Relaxed structures from a DFT study of an O vacancy holding one H in amorphous In2O3

They can include metastable forms and reference structures, such as a clean host or a free molecule. Learned potentials proposed many of the starting structures, and made any amorphous part.

A periodic cell (HIn72O107, charge +1), relaxed in r2SCAN:
180
Lattice="13.4489 0 0 0 13.4489 0 0 0 13.4489" pbc="T T T"
In 5.148 0.572 0.194
O 9.021 3.855 0.216
In 2.338 7.657 0.265
In 5.085 10.263 0.321
In 2.227 12.482 0.263
In 13.279 10.442 0.403
O 9.752 0.612 0.475
O 4.01 6.45 0.463
O 6.894 1.463 0.794
In 10.683 8.326 0.841
O 12.272 1.702 0.895
O 3.307 0.662 1.082
O 7.059 7.466 1.09
In 8.555 12.028 1.116
In 7.985 5.493 1.206
O 7.038 10.519 1.21
O 3.587 11.351 1.245
In 11.681 13.126 1.162
In 10.291 2.567 1.257
O 1.419 9.223 1.297
O 1.014 6.402 1.406
O 0.43 12.345 1.408
In 2.094 2.283 1.459
In 12.665 5.076 1.597
O 3.512 3.861 1.714
O 4.426 8.893 1.773
O 10.413 11.617 1.909
O 11.602 6.79 2.044
O 12.252 9.461 1.972
O 0.674 3.675 2.175
In 5.078 6.998 2.181
O 6.161 5.071 2.529
In 7.516 9.034 2.588
O 9.576 8.699 2.695
In 2.868 9.99 2.73
O 11.363 3.741 2.762
In 13.445 7.903 2.816
O 7.76 12.865 2.811
In 7.408 1.403 2.906
O 8.92 2.71 2.879
In 1.991 5.184 2.94
O 8.864 5.652 3.195
O 1.348 1.301 3.259
In 12.821 2.305 3.251
O 11.992 0.334 3.365
In 4.742 3.781 3.444
In 11.033 10.263 3.431
In 0.573 12.787 3.52
O 3.58 6.364 3.625
O 5.552 1.939 3.658
In 10.402 6.991 3.845
O 0.224 5.957 3.86
O 6.407 7.63 3.864
O 2.134 11.54 4.047
O 1.437 8.769 4.065
O 2.862 3.677 4.432
In 9.859 3.855 4.367
In 7.04 5.727 4.395
O 12.744 11.291 4.41
O 11.885 8.412 4.495
O 7.369 10.072 4.461
O 3.938 9.623 4.569
O 9.855 11.281 4.847
In 7.634 12.19 4.779
O 5.524 12.531 4.883
O 13.353 3.102 5.194
In 2.939 7.71 5.191
In 11.445 12.784 5.221
O 7.699 0.854 5.327
In 1.789 1.94 5.281
O 10.993 5.465 5.37
In 5.743 9.099 5.417
In 5.519 1.028 5.534
O 5.47 4.529 5.458
In 0.833 10.183 5.538
In 3.687 11.813 5.47
O 10.461 2.225 5.591
O 0.228 0.25 5.662
O 8.202 4.608 5.724
O 9.495 7.761 5.708
In 13.25 5.296 5.758
O 3.365 0.598 6.068
In 8.859 9.754 6.067
In 3.443 4.656 6.245
O 1.927 6.05 6.273
O 4.751 7.42 6.355
In 11.538 8.258 6.579
In 9.072 1.257 6.937
In 12.087 2.433 6.864
O 2.06 8.762 6.852
O 12.759 9.89 6.92
O 4.797 10.672 6.931
O 2.037 11.405 6.856
O 7.917 11.517 6.855
In 9.305 5.95 6.972
O 10.595 13.084 7.038
O 2.357 2.991 7.093
O 7.188 8.851 7.139
O 5.499 2.12 7.324
In 6.623 3.999 7.272
O 12.956 6.868 7.392
In 0.97 13.091 7.52
O 12.932 4.245 7.65
O 10.194 10.033 7.835
H 4.322 5.042 7.859
O 7.342 5.919 8.048
O 8.075 2.788 8.147
In 5.869 7.442 8.074
O 0 1.5 8.226
In 3.612 1.534 8.159
In 1.484 7.241 8.166
In 3.247 9.958 8.158
In 6.502 10.71 8.188
O 10.187 4.593 8.288
O 10.415 7.327 8.256
O 10.737 1.825 8.434
In 9.359 12 8.469
O 8.136 0.218 8.585
In 0.998 3.353 8.816
In 11.821 5.68 8.807
In 12.256 10.335 8.838
O 2.385 0.05 9.014
O 5.308 9.191 9.119
O 13.152 12.202 9.081
In 6.712 1.555 9.337
O 1.865 5.473 9.276
In 9.285 8.698 9.388
O 2.868 8.25 9.518
In 9.615 3.077 9.633
O 6.005 3.881 9.572
In 11.932 0.62 9.658
O 2.879 2.905 9.68
In 4.025 4.758 9.745
O 0.196 8.942 9.72
O 8.223 10.501 9.732
O 5.953 11.976 9.731
O 4.801 1.074 9.937
O 2.783 11.039 9.968
O 5.304 6.51 10.06
In 7.238 5.53 10.243
O 10.446 12.584 10.319
O 11.015 9.494 10.392
In 4.169 12.596 10.473
O 0.05 3.786 10.695
O 8.08 7.471 10.654
In 1.141 12.611 10.666
O 11.698 6.135 10.835
In 4.719 8.328 10.892
O 8.865 4.487 10.961
In 1.849 9.409 11.02
O 7.917 1.732 11.142
O 13.336 0.721 11.187
O 10.866 2.063 11.214
In 12.485 7.984 11.179
In 1.244 5.327 11.334
In 7.01 11.257 11.356
In 3.043 2.146 11.592
O 3.217 4.671 11.704
O 2.773 0.003 11.846
In 9.522 0.518 11.811
O 1.074 7.305 11.931
In 10.455 10.875 11.899
O 6.221 9.388 12.094
O 1.169 11.086 12.235
In 12.867 2.456 12.329
In 10.333 5.141 12.272
O 3.448 9.002 12.372
O 8.608 12.097 12.398
O 5.374 12.221 12.506
O 4.865 2.471 12.631
In 7.272 2.925 12.714
In 7.889 8.117 12.67
O 1.497 2.59 12.929
O 12.151 8.917 12.897
O 11.905 11.854 12.932
O 6.552 4.869 12.953
O 9.37 9.502 13.068
O 11.939 4.266 13.243
In 4.495 4.527 13.372
O 9.442 6.677 13.391

A periodic cell (HIn72O107, charge +1), relaxed in HSE06:
180
Lattice="13.4489 0 0 0 13.4489 0 0 0 13.4489" pbc="T T T"
In 5.119 0.582 0.171
O 9.023 3.843 0.225
In 2.282 7.618 0.234
In 5.138 10.289 0.348
In 2.223 12.469 0.253
In 13.293 10.416 0.409
O 9.739 0.596 0.458
O 3.959 6.441 0.511
O 6.844 1.471 0.812
In 10.702 8.303 0.842
O 12.233 1.689 0.868
O 3.283 0.654 1.064
O 7.072 7.464 1.078
In 8.579 12.055 1.13
In 11.698 13.116 1.15
In 7.978 5.495 1.207
O 7.093 10.53 1.208
O 3.582 11.328 1.209
In 10.274 2.542 1.267
O 1.454 9.208 1.287
O 0.982 6.396 1.431
O 0.431 12.334 1.412
In 2.086 2.278 1.477
In 12.651 5.061 1.581
O 3.503 3.842 1.731
O 4.544 8.949 1.831
O 10.426 11.644 1.935
O 12.267 9.447 1.984
O 11.602 6.771 2.064
O 0.662 3.677 2.19
In 5.066 7.011 2.186
O 6.137 5.09 2.554
In 7.515 9.032 2.582
O 9.578 8.693 2.679
In 2.891 9.984 2.718
O 11.361 3.718 2.755
In 13.44 7.886 2.841
O 7.768 12.877 2.823
In 7.392 1.403 2.904
O 8.926 2.679 2.893
In 1.978 5.186 2.952
O 8.857 5.647 3.189
O 1.341 1.309 3.265
In 12.822 2.312 3.283
O 12.008 0.343 3.383
In 11.038 10.251 3.421
In 4.734 3.79 3.458
In 0.582 12.788 3.527
O 3.551 6.389 3.611
O 5.574 1.971 3.689
In 10.391 6.996 3.844
O 0.247 5.967 3.903
O 6.42 7.631 3.86
O 2.149 11.544 4.025
O 1.43 8.783 4.064
O 2.865 3.68 4.447
In 9.853 3.862 4.356
In 7.033 5.733 4.387
O 12.747 11.3 4.421
O 11.875 8.406 4.496
O 7.362 10.075 4.454
O 3.93 9.625 4.574
O 9.863 11.246 4.842
In 7.606 12.184 4.78
O 5.508 12.538 4.888
O 13.351 3.101 5.215
In 2.929 7.716 5.183
In 11.423 12.761 5.199
O 7.692 0.83 5.347
In 1.792 1.934 5.292
O 10.984 5.474 5.36
In 5.736 9.098 5.395
In 5.521 1.027 5.54
O 5.465 4.554 5.464
In 0.827 10.181 5.539
In 3.677 11.813 5.468
O 10.447 2.278 5.619
O 0.282 0.256 5.66
O 8.198 4.635 5.714
O 9.504 7.778 5.71
In 13.249 5.293 5.773
O 3.379 0.608 6.073
In 8.85 9.758 6.073
In 3.445 4.644 6.26
O 1.947 6.044 6.28
O 4.739 7.439 6.342
In 11.547 8.258 6.572
O 2.052 8.759 6.842
O 2.022 11.407 6.841
In 9.069 1.261 6.93
In 12.076 2.455 6.877
O 12.764 9.873 6.935
O 4.777 10.683 6.943
O 7.903 11.507 6.857
In 9.313 5.963 6.951
O 10.568 13.094 6.996
O 2.362 2.985 7.103
O 7.16 8.857 7.105
O 5.499 2.151 7.298
In 6.631 4.005 7.254
O 12.968 6.874 7.4
In 0.965 13.095 7.521
O 12.933 4.256 7.665
O 10.194 10.059 7.848
H 4.339 5.042 7.864
O 7.34 5.935 8.019
In 5.856 7.443 8.046
O 8.082 2.8 8.142
In 1.521 7.214 8.138
In 3.228 9.963 8.142
In 3.623 1.532 8.152
O 13.433 1.509 8.222
O 10.412 7.351 8.238
In 6.489 10.692 8.183
O 10.185 4.627 8.287
O 10.737 1.828 8.433
In 9.345 12.009 8.458
O 8.145 0.233 8.585
In 1.009 3.34 8.811
In 11.814 5.709 8.795
In 12.264 10.339 8.846
O 2.366 0.069 9.005
O 5.313 9.163 9.109
O 13.147 12.21 9.077
In 6.735 1.579 9.333
O 1.895 5.46 9.262
In 9.311 8.719 9.404
O 2.85 8.27 9.489
In 9.631 3.099 9.612
O 6.031 3.901 9.563
In 11.924 0.629 9.661
O 2.893 2.893 9.696
O 8.224 10.5 9.728
In 4.057 4.736 9.76
O 0.188 8.993 9.78
O 5.933 11.911 9.751
O 4.839 1.033 9.855
O 2.789 11.056 9.952
O 5.319 6.509 10.052
In 7.274 5.554 10.178
O 10.434 12.602 10.317
O 11.026 9.51 10.407
In 4.176 12.604 10.463
O 0.093 3.76 10.699
O 8.105 7.477 10.655
In 1.142 12.628 10.656
O 11.689 6.148 10.813
O 8.869 4.498 10.945
In 4.725 8.326 10.879
In 1.867 9.437 11.006
O 13.318 0.716 11.188
O 7.882 1.727 11.175
O 10.845 2.063 11.196
In 12.495 7.98 11.189
In 1.266 5.313 11.298
In 7.013 11.246 11.359
In 2.989 2.156 11.615
O 3.229 4.677 11.708
O 2.78 0.008 11.829
In 9.501 0.525 11.798
O 1.063 7.252 11.917
In 10.441 10.894 11.891
O 6.222 9.387 12.107
O 1.176 11.105 12.231
In 12.854 2.455 12.326
In 10.327 5.138 12.268
O 3.427 8.939 12.34
O 8.609 12.086 12.397
O 5.388 12.234 12.515
O 4.813 2.461 12.622
In 7.269 2.914 12.75
In 7.908 8.12 12.67
O 12.212 8.841 12.941
O 1.47 2.574 12.958
O 9.417 9.466 13.038
O 11.899 11.802 12.958
O 6.526 4.817 13.053
O 11.943 4.279 13.22
In 4.47 4.523 13.397
O 9.446 6.659 13.392

A periodic cell (HIn72O107, charge +1), relaxed in r2SCAN:
180
Lattice="13.4489 0 0 0 13.4489 0 0 0 13.4489" pbc="T T T"
In 5.149 0.567 0.219
O 8.982 3.845 0.209
In 2.288 7.615 0.241
In 5.104 10.281 0.322
In 2.225 12.488 0.277
In 13.292 10.425 0.408
O 9.755 0.617 0.467
O 4.011 6.489 0.477
O 6.895 1.456 0.815
In 10.687 8.322 0.832
O 12.282 1.684 0.906
O 3.315 0.656 1.113
O 7.067 7.475 1.078
In 8.547 12.103 1.119
In 10.296 2.582 1.24
In 7.992 5.508 1.173
O 7.078 10.553 1.166
O 3.575 11.33 1.239
In 11.684 13.114 1.163
O 1.444 9.19 1.32
O 1.006 6.37 1.415
O 0.434 12.328 1.417
In 2.129 2.302 1.471
In 12.664 5.063 1.6
O 3.524 3.896 1.762
O 4.606 8.981 1.89
O 10.393 11.632 1.915
O 11.614 6.79 2.042
O 12.25 9.471 1.974
O 0.681 3.664 2.196
In 5.096 7.02 2.188
O 6.18 5.094 2.516
In 7.502 9.061 2.554
O 9.569 8.699 2.679
In 2.9 9.967 2.74
O 11.375 3.732 2.763
In 13.433 7.901 2.807
O 7.718 12.912 2.81
In 7.383 1.456 2.937
O 8.943 2.703 2.88
In 1.982 5.168 2.98
O 8.915 5.643 3.147
In 12.823 2.284 3.245
O 1.361 1.289 3.26
O 12.004 0.316 3.363
In 11.022 10.269 3.424
In 0.583 12.769 3.526
In 4.716 3.92 3.553
O 3.592 6.366 3.618
O 5.581 2.086 3.753
In 10.411 6.995 3.841
O 0.241 5.979 3.887
O 6.432 7.632 3.896
O 1.403 8.775 4.065
O 2.156 11.52 4.054
In 7.152 5.732 4.346
In 9.889 3.83 4.373
O 7.38 10.1 4.423
O 12.744 11.284 4.417
O 11.866 8.423 4.498
O 2.871 3.714 4.565
O 3.893 9.51 4.615
O 9.852 11.289 4.844
In 7.641 12.206 4.766
O 5.513 12.519 4.877
O 13.327 3.086 5.193
In 2.836 7.653 5.17
In 11.448 12.791 5.224
O 7.687 0.85 5.335
In 1.774 1.925 5.276
O 10.999 5.46 5.362
In 5.749 9.153 5.366
In 5.508 1.02 5.543
O 5.466 4.808 5.542
In 0.825 10.181 5.544
In 3.662 11.85 5.503
O 10.462 2.179 5.582
O 0.228 0.226 5.666
O 8.225 4.574 5.712
O 9.475 7.746 5.708
In 13.246 5.275 5.771
H 5.093 6.456 5.973
O 3.366 0.576 6.071
In 8.861 9.752 6.05
O 1.914 6.03 6.303
O 4.787 7.303 6.39
In 3.378 4.562 6.532
In 11.522 8.244 6.583
O 7.912 11.505 6.842
In 9.057 1.246 6.944
In 12.06 2.427 6.876
O 2.092 8.736 6.861
O 12.771 9.857 6.933
O 4.778 10.652 6.915
O 2.017 11.393 6.876
In 9.314 5.922 6.977
O 10.587 13.063 7.042
O 2.226 2.857 7.144
O 7.124 8.869 7.056
O 5.469 2.118 7.327
In 6.595 4.024 7.298
O 12.934 6.854 7.384
In 0.936 13.08 7.539
O 12.93 4.218 7.663
O 10.188 10.008 7.832
O 8.052 2.782 8.135
O 7.385 5.919 8.083
In 3.59 1.509 8.186
In 1.438 7.262 8.197
In 5.993 7.474 8.169
In 3.23 9.969 8.175
In 6.486 10.737 8.173
O 13.379 1.451 8.254
O 10.222 4.554 8.252
O 10.409 7.309 8.267
O 10.697 1.8 8.436
In 9.352 11.987 8.461
O 8.109 0.198 8.583
In 11.827 5.663 8.817
In 12.261 10.314 8.844
In 0.927 3.281 8.873
O 2.363 0.025 9.025
O 5.312 9.202 9.12
O 13.142 12.177 9.109
In 6.694 1.55 9.33
O 1.787 5.468 9.264
In 9.31 8.683 9.42
O 5.978 3.888 9.54
O 2.871 8.256 9.532
In 9.598 3.081 9.616
In 3.98 4.773 9.585
In 11.9 0.606 9.68
O 2.827 2.886 9.693
O 0.206 8.905 9.711
O 8.21 10.483 9.713
O 5.941 11.986 9.729
O 4.782 1.084 9.973
O 5.289 6.515 10.05
O 2.795 11.033 9.993
In 7.18 5.497 10.347
O 10.421 12.574 10.322
O 11.035 9.493 10.409
In 4.166 12.596 10.511
O 8.036 7.477 10.64
O 0.012 3.78 10.737
In 1.133 12.614 10.684
O 11.668 6.129 10.839
O 8.879 4.496 10.938
In 4.7 8.324 10.903
In 1.848 9.407 11.035
O 7.88 1.74 11.144
O 13.317 0.711 11.207
O 10.85 2.054 11.209
In 12.493 7.959 11.184
In 1.282 5.285 11.336
In 7.011 11.257 11.345
In 3.08 2.165 11.598
O 3.274 4.683 11.645
In 9.49 0.535 11.804
O 2.761 0.014 11.869
O 1.079 7.27 11.916
In 10.445 10.904 11.889
O 6.21 9.398 12.087
O 1.17 11.077 12.243
In 10.33 5.128 12.264
In 12.874 2.44 12.354
O 3.439 8.988 12.4
O 8.598 12.109 12.391
O 5.371 12.231 12.507
O 4.875 2.487 12.682
In 7.23 2.917 12.729
In 7.887 8.129 12.655
O 1.525 2.63 12.938
O 6.543 4.903 12.856
O 12.214 8.85 12.929
O 11.912 11.829 12.943
O 9.401 9.48 13.019
O 11.884 4.216 13.284
In 4.484 4.562 13.367
O 9.443 6.674 13.376

A periodic cell (HIn72O107, charge +1), relaxed in HSE06:
180
Lattice="13.4489 0 0 0 13.4489 0 0 0 13.4489" pbc="T T T"
In 5.123 0.576 0.187
O 9.007 3.834 0.221
In 2.273 7.6 0.238
In 5.137 10.287 0.339
In 2.226 12.475 0.268
In 13.3 10.409 0.412
O 9.738 0.598 0.456
O 3.968 6.452 0.512
O 6.846 1.47 0.823
In 10.702 8.3 0.833
O 12.239 1.676 0.887
O 3.3 0.641 1.101
O 7.078 7.476 1.069
In 8.558 12.105 1.133
In 7.978 5.498 1.179
O 7.098 10.553 1.186
O 3.574 11.309 1.211
In 11.69 13.106 1.159
In 10.278 2.552 1.261
O 1.458 9.186 1.309
O 0.99 6.372 1.443
O 0.44 12.322 1.421
In 2.131 2.288 1.502
In 12.663 5.049 1.591
O 3.519 3.871 1.793
O 4.599 8.972 1.867
O 10.398 11.652 1.938
O 12.26 9.457 1.98
O 11.62 6.773 2.057
O 0.676 3.662 2.216
In 5.085 7.019 2.184
O 6.159 5.115 2.557
In 7.523 9.049 2.551
O 9.581 8.692 2.668
In 2.904 9.968 2.728
O 11.374 3.711 2.759
In 13.432 7.885 2.822
O 7.729 12.923 2.816
In 7.364 1.456 2.922
O 8.942 2.677 2.897
In 1.976 5.166 2.993
O 8.908 5.647 3.144
O 1.358 1.294 3.283
In 12.824 2.29 3.276
O 12.021 0.322 3.378
In 11.03 10.259 3.417
In 0.591 12.771 3.531
In 4.714 3.93 3.584
O 3.569 6.382 3.607
O 5.603 2.109 3.777
In 10.409 6.997 3.839
O 0.263 5.984 3.924
O 6.444 7.645 3.876
O 2.17 11.528 4.042
O 1.392 8.789 4.064
In 7.149 5.748 4.343
In 9.884 3.838 4.365
O 7.38 10.107 4.413
O 12.753 11.29 4.424
O 11.861 8.418 4.496
O 2.887 3.723 4.606
O 3.894 9.499 4.594
O 9.868 11.257 4.844
In 7.618 12.205 4.766
O 5.5 12.53 4.887
O 13.329 3.088 5.209
In 2.824 7.656 5.154
In 11.444 12.767 5.216
In 1.783 1.934 5.291
In 5.744 9.158 5.332
O 7.685 0.828 5.353
O 10.995 5.471 5.355
In 5.516 1.025 5.546
O 5.492 4.833 5.532
In 0.821 10.18 5.548
In 3.651 11.869 5.506
O 10.456 2.232 5.609
O 0.237 0.235 5.681
O 8.237 4.606 5.701
O 9.485 7.768 5.705
In 13.251 5.272 5.786
H 5.075 6.444 5.943
O 3.376 0.586 6.074
In 8.852 9.759 6.054
O 1.924 6.033 6.307
O 4.781 7.298 6.349
In 3.384 4.568 6.593
In 11.532 8.25 6.572
O 2.087 8.738 6.846
O 7.895 11.496 6.844
In 9.059 1.254 6.936
In 12.067 2.424 6.882
O 12.774 9.847 6.948
O 4.752 10.662 6.917
O 1.999 11.402 6.862
In 9.33 5.939 6.951
O 7.09 8.871 7.019
O 10.557 13.075 7.005
O 2.215 2.848 7.16
O 5.468 2.151 7.297
In 6.6 4.029 7.269
O 12.941 6.86 7.388
In 0.925 13.09 7.547
O 12.91 4.223 7.675
O 10.186 10.041 7.841
O 7.382 5.946 8.034
O 8.065 2.799 8.121
In 5.953 7.469 8.119
In 3.594 1.513 8.178
In 1.469 7.239 8.165
O 10.41 7.341 8.242
In 3.208 9.98 8.16
In 6.468 10.718 8.162
O 13.366 1.461 8.269
O 10.193 4.615 8.295
O 10.702 1.809 8.434
In 9.336 12 8.454
O 8.116 0.218 8.582
In 11.821 5.697 8.806
In 0.931 3.285 8.875
In 12.27 10.318 8.854
O 2.347 0.038 9.018
O 5.312 9.175 9.098
O 13.137 12.184 9.111
In 6.717 1.586 9.324
O 1.766 5.467 9.252
In 9.336 8.71 9.421
O 6.036 3.901 9.537
O 2.857 8.273 9.502
In 9.612 3.094 9.605
In 4.027 4.744 9.572
In 11.89 0.62 9.694
O 2.834 2.871 9.708
O 8.207 10.483 9.705
O 5.916 11.913 9.744
O 0.2 8.945 9.764
O 4.82 1.042 9.88
O 5.332 6.518 10.036
O 2.797 11.046 9.976
In 7.26 5.533 10.214
O 10.409 12.589 10.325
O 11.042 9.511 10.418
In 4.17 12.605 10.496
O 8.092 7.48 10.642
In 1.133 12.63 10.678
O 0.07 3.756 10.761
O 11.663 6.145 10.822
In 4.711 8.317 10.878
O 8.869 4.486 10.95
In 1.865 9.427 11.022
O 13.301 0.706 11.218
O 7.851 1.724 11.177
O 10.828 2.049 11.195
In 12.508 7.956 11.199
In 1.311 5.292 11.306
In 7.01 11.243 11.344
In 3.015 2.177 11.619
O 3.29 4.685 11.634
In 9.472 0.531 11.8
O 2.769 0.015 11.853
O 1.073 7.239 11.926
In 10.437 10.908 11.893
O 6.216 9.389 12.095
O 1.174 11.092 12.239
In 10.329 5.124 12.269
In 12.872 2.442 12.362
O 3.43 8.936 12.357
O 8.594 12.09 12.394
O 5.379 12.237 12.509
O 4.817 2.467 12.661
In 7.906 8.121 12.654
In 7.246 2.914 12.754
O 12.235 8.819 12.95
O 1.503 2.596 12.984
O 6.521 4.832 13.031
O 9.426 9.455 13.013
O 11.901 11.793 12.97
O 11.912 4.244 13.258
In 4.458 4.535 13.39
O 9.445 6.657 13.381

A periodic cell (HIn72O107, charge +1), relaxed in r2SCAN:
180
Lattice="13.4489 0 0 0 13.4489 0 0 0 13.4489" pbc="T T T"
In 5.145 0.608 0.171
O 9.047 3.851 0.238
In 2.265 7.607 0.222
In 2.224 12.474 0.249
In 5.117 10.291 0.321
In 13.295 10.421 0.395
O 9.756 0.588 0.463
O 3.975 6.471 0.482
O 6.888 1.491 0.775
O 12.276 1.703 0.85
In 10.689 8.32 0.835
O 3.26 0.713 0.998
O 7.052 7.477 1.092
In 8.566 12.074 1.119
In 11.704 13.115 1.13
In 7.969 5.49 1.232
O 7.075 10.554 1.179
O 3.595 11.364 1.229
In 10.267 2.527 1.274
O 1.456 9.221 1.274
In 2.09 2.352 1.402
O 0.983 6.403 1.443
O 0.432 12.343 1.393
In 12.646 5.079 1.585
O 3.503 3.897 1.748
O 4.573 8.974 1.85
O 10.425 11.625 1.892
O 12.262 9.46 1.968
O 11.591 6.79 2.056
O 0.667 3.691 2.174
In 5.071 7.017 2.182
O 6.136 5.102 2.59
In 7.488 9.059 2.571
O 11.351 3.726 2.74
O 9.559 8.713 2.676
In 2.892 9.978 2.718
In 13.427 7.897 2.841
O 7.753 12.914 2.805
In 7.339 1.444 2.897
O 8.903 2.692 2.884
In 1.969 5.2 2.993
O 1.364 1.329 3.235
In 12.826 2.311 3.237
O 8.85 5.649 3.201
O 11.996 0.343 3.323
In 11.022 10.268 3.413
In 4.69 3.87 3.537
In 0.574 12.812 3.51
O 3.563 6.411 3.611
O 5.518 2.017 3.697
In 10.374 7 3.834
O 0.209 5.968 3.903
O 6.414 7.652 3.879
O 2.125 11.55 4.012
O 1.433 8.771 4.057
In 9.848 3.847 4.353
In 7.034 5.757 4.425
O 7.344 10.107 4.441
O 12.734 11.306 4.41
O 11.852 8.431 4.485
O 2.847 3.786 4.56
O 3.909 9.645 4.587
O 9.843 11.296 4.824
In 7.603 12.217 4.762
O 5.493 12.568 4.836
O 13.335 3.107 5.174
In 2.915 7.692 5.211
In 11.42 12.806 5.184
O 7.66 0.867 5.342
In 1.798 1.996 5.258
O 10.958 5.458 5.367
In 5.724 9.116 5.398
In 3.676 11.826 5.443
In 5.485 1.048 5.545
O 10.447 2.176 5.541
In 0.832 10.208 5.509
O 0.185 0.281 5.646
O 5.443 4.594 5.555
O 8.201 4.584 5.706
O 9.452 7.773 5.679
In 13.248 5.283 5.792
In 8.831 9.771 6.039
O 3.341 0.636 6.059
O 1.895 6.094 6.371
O 4.731 7.452 6.361
In 3.448 4.707 6.518
In 11.483 8.277 6.559
In 12.077 2.353 6.801
O 2.074 8.837 6.818
O 2.038 11.435 6.827
O 7.915 11.536 6.839
In 9.061 1.237 6.925
In 9.309 5.949 6.94
O 4.811 10.721 6.918
O 12.831 9.798 6.96
O 10.603 13.084 7.026
O 2.245 2.973 7.135
O 7.165 8.88 7.125
In 6.659 3.977 7.245
O 12.856 6.848 7.349
O 5.478 2.1 7.37
In 0.957 13.085 7.49
O 12.837 4.185 7.639
O 10.21 10.042 7.808
O 7.346 5.934 7.995
O 8.079 2.749 8.111
In 5.864 7.462 8.06
In 3.291 9.97 8.145
O 13.383 1.424 8.214
In 3.555 1.568 8.163
O 10.386 7.338 8.225
In 1.252 7.507 8.161
In 6.503 10.73 8.184
O 10.726 1.835 8.417
O 10.075 4.65 8.384
In 9.361 11.994 8.45
O 8.145 0.209 8.604
In 0.856 3.24 8.836
In 11.789 5.65 8.811
In 12.245 10.328 8.835
H 2.258 5.491 8.92
O 2.36 0.062 9.005
O 5.285 9.22 9.124
O 13.15 12.18 9.074
In 6.692 1.526 9.331
O 1.357 5.621 9.274
In 9.317 8.708 9.39
O 2.847 8.238 9.484
In 9.584 3.046 9.635
O 6.169 3.839 9.614
In 4.258 4.681 9.596
In 11.897 0.6 9.653
O 2.768 2.97 9.693
O 0.2 8.888 9.705
O 8.218 10.499 9.712
O 5.962 12.033 9.715
O 2.791 11.048 9.946
O 4.741 1.133 9.974
O 5.429 6.529 10.036
In 7.374 5.575 10.154
O 10.444 12.56 10.306
O 11.053 9.482 10.393
In 4.161 12.61 10.465
In 1.123 12.612 10.649
O 13.389 3.778 10.669
O 8.159 7.482 10.67
O 11.569 6.157 10.811
In 4.723 8.287 10.89
O 8.819 4.405 11.036
In 1.876 9.418 10.995
O 7.879 1.689 11.147
O 13.336 0.74 11.17
O 10.837 2.026 11.201
In 12.525 7.903 11.203
In 7.004 11.262 11.338
In 3.082 2.126 11.544
In 1.3 5.109 11.476
O 3.368 4.805 11.557
O 2.738 0.009 11.831
In 9.492 0.494 11.797
O 1.048 7.138 11.932
In 10.462 10.866 11.887
O 6.219 9.393 12.084
O 1.171 11.071 12.206
In 12.828 2.461 12.308
In 10.318 5.139 12.288
O 3.429 8.951 12.354
O 8.609 12.079 12.386
O 5.361 12.246 12.485
O 4.842 2.507 12.628
In 7.305 2.97 12.678
In 7.893 8.117 12.679
O 1.534 2.862 12.832
O 12.199 8.867 12.904
O 11.927 11.831 12.912
O 9.399 9.482 13.042
O 6.546 4.86 13.072
O 11.983 4.308 13.204
In 4.476 4.552 13.362
O 9.43 6.67 13.414
